Relaxed structures from a DFT study of the aqueous half-reaction [IrCl2(H2O)4]²⁺ + e⁻ ⇌ [IrCl2(H2O)4]⁺

They can include metastable forms and fragments. Learned potentials proposed many of the starting structures.

A dissolved species (2 Cl, 8 H, 1 Ir and 4 O atoms, charge +2, doublet), relaxed in B3LYP-D4 in a continuum of water:
15
pbc="F F F"
Ir 0.157 0.521 0.089
Cl -0.457 2.156 1.528
Cl 1.739 1.751 -0.975
O 1.599 -0.191 1.369
O -1.257 -0.735 0.942
O 0.557 -1.121 -1.109
O -1.256 1.203 -1.25
H 2.156 0.478 1.815
H -2.179 1.089 -0.947
H 0.356 -1.057 -2.062
H -0.904 -1.566 1.318
H 1.429 -1.549 -1.008
H 1.259 -0.775 2.075
H -1.989 -0.978 0.342
H -1.212 0.773 -2.127

A dissolved species (2 Cl, 8 H, 1 Ir and 4 O atoms, charge +2, doublet), relaxed in B3LYP-D4 in a continuum of water:
15
pbc="F F F"
Ir 0.164 0.568 0.079
Cl -0.433 2.231 1.496
Cl 1.723 1.779 -1.031
O 1.615 -0.061 1.391
O -1.219 -0.67 1.002
O 0.529 -1.098 -1.096
O -1.264 1.214 -1.262
H 1.509 0.27 2.305
H -2.172 0.928 -1.039
H 0.28 -1.05 -2.039
H -0.829 -1.378 1.552
H 1.405 -1.525 -1.034
H 1.667 -1.036 1.458
H -1.863 -1.09 0.399
H -1.112 0.919 -2.182

A dissolved species (2 Cl, 8 H, 1 Ir and 4 O atoms, charge +2, doublet), relaxed in B3LYP-D4 in a continuum of water:
15
pbc="F F F"
Ir 0.51 -0.035 -0.057
Cl 1.932 0.583 -1.707
Cl 2.109 -0.882 1.302
O 0.279 -1.861 -0.971
O -0.921 -0.547 1.353
O 0.66 1.844 0.769
O -1.111 0.68 -1.127
H -0.644 -2.184 -0.973
H 0.82 -2.581 -0.589
H -1.531 -1.263 1.088
H -1.469 0.193 1.681
H 0.308 1.915 1.678
H 1.55 2.246 0.783
H -1.164 1.647 -1.255
H -1.329 0.245 -1.973

A dissolved species (2 Cl, 8 H, 1 Ir and 4 O atoms, charge +2, doublet), relaxed in B3LYP-D4 in a continuum of water:
15
pbc="F F F"
Ir -0.173 -0.085 -0.515
Cl 0.871 0.147 -2.514
Cl -2.13 -0.792 -1.41
O -0.937 -0.229 1.407
O 0.473 -2.042 -0.44
O 1.518 0.538 0.504
O -0.838 1.86 -0.66
H -0.133 2.531 -0.568
H 2.297 -0.05 0.491
H -1.656 0.38 1.661
H 1.445 -2.138 -0.387
H 1.824 1.455 0.366
H -1.156 -1.116 1.751
H 0.113 -2.555 0.31
H -1.517 2.098 0.002

A dissolved species (2 Cl, 8 H, 1 Ir and 4 O atoms, charge +2, doublet), relaxed in B3LYP-D4 in a continuum of water:
15
pbc="F F F"
Ir 0.341 0.359 0.182
Cl 2.195 0.17 1.469
Cl 0.443 2.609 -0.036
O -0.812 0.486 1.879
O -1.369 0.342 -0.991
O 0.036 -1.692 0.244
O 1.508 0.117 -1.494
H -0.222 -2.078 1.103
H -2.168 -0.011 -0.552
H 1.56 0.901 -2.076
H -0.45 1.021 2.612
H 0.711 -2.269 -0.162
H -1.724 0.802 1.726
H -1.271 -0.129 -1.842
H 1.223 -0.626 -2.062

A dissolved species (2 Cl, 8 H, 1 Ir and 4 O atoms, charge +2, doublet), relaxed in B3LYP-D4 in a continuum of water:
15
pbc="F F F"
Ir 0.347 0.368 0.169
Cl 2.141 0.27 1.549
Cl 0.523 2.587 -0.243
O -0.867 0.789 1.777
O -1.303 0.226 -1.074
O -0.016 -1.655 0.422
O 1.583 -0.034 -1.426
H -0.302 -1.95 1.308
H -1.165 0.398 -2.026
H 1.536 0.618 -2.152
H -1.804 0.551 1.628
H 0.647 -2.289 0.087
H -0.606 0.354 2.612
H -2.125 0.674 -0.797
H 1.411 -0.906 -1.833

A dissolved species with 12 outer waters (2 Cl, 32 H, 1 Ir and 16 O atoms, charge +2, doublet), relaxed in B3LYP-D4 in a continuum of water:
51
pbc="F F F"
Ir 1.293 -0.583 1.376
Cl 3.388 -0.763 0.398
Cl 2.136 -0.879 3.495
O 1.049 -2.607 1.203
O -0.585 -0.409 2.201
O 1.545 1.421 1.548
O 0.42 -0.395 -0.434
H 0.173 -2.9 1.591
H 1.109 -2.985 0.257
H -1.045 -1.291 2.287
H -1.209 0.282 1.778
H 0.839 1.914 2.094
H 1.671 1.932 0.684
H -0.038 0.489 -0.672
H 0.94 -0.734 -1.238
O 1.722 -1.264 -2.499
H 2.671 -1.116 -2.357
H 1.468 -0.651 -3.239
O -0.697 1.826 -1.063
H -0.976 1.828 -2.009
H 0.095 2.41 -0.989
O -2.063 1.461 1.253
H -3.037 1.294 1.198
H -1.735 1.662 0.345
O 1.237 -3.635 -1.163
H 0.423 -4.098 -1.417
H 1.333 -2.897 -1.804
O -0.268 2.689 2.893
H -1.069 2.429 2.379
H -0.191 3.65 2.794
O -4.737 0.941 1.234
H -4.976 0.164 0.703
H -5.292 1.656 0.883
O -1.293 -2.945 2.373
H -2.052 -3.349 1.925
H -1.253 -3.332 3.29
O 1.763 2.859 -0.62
H 2.294 2.517 -1.395
H 2.06 3.768 -0.458
O 1.103 0.654 -4.284
H 0.196 1.025 -4.165
H 1.226 0.54 -5.239
O 3.061 1.901 -2.749
H 3.652 1.176 -2.494
H 2.388 1.484 -3.337
O -1.384 1.691 -3.728
H -2.129 1.098 -3.918
H -1.609 2.527 -4.167
O -1.015 -3.874 4.877
H -0.811 -4.822 4.932
H -1.792 -3.757 5.446
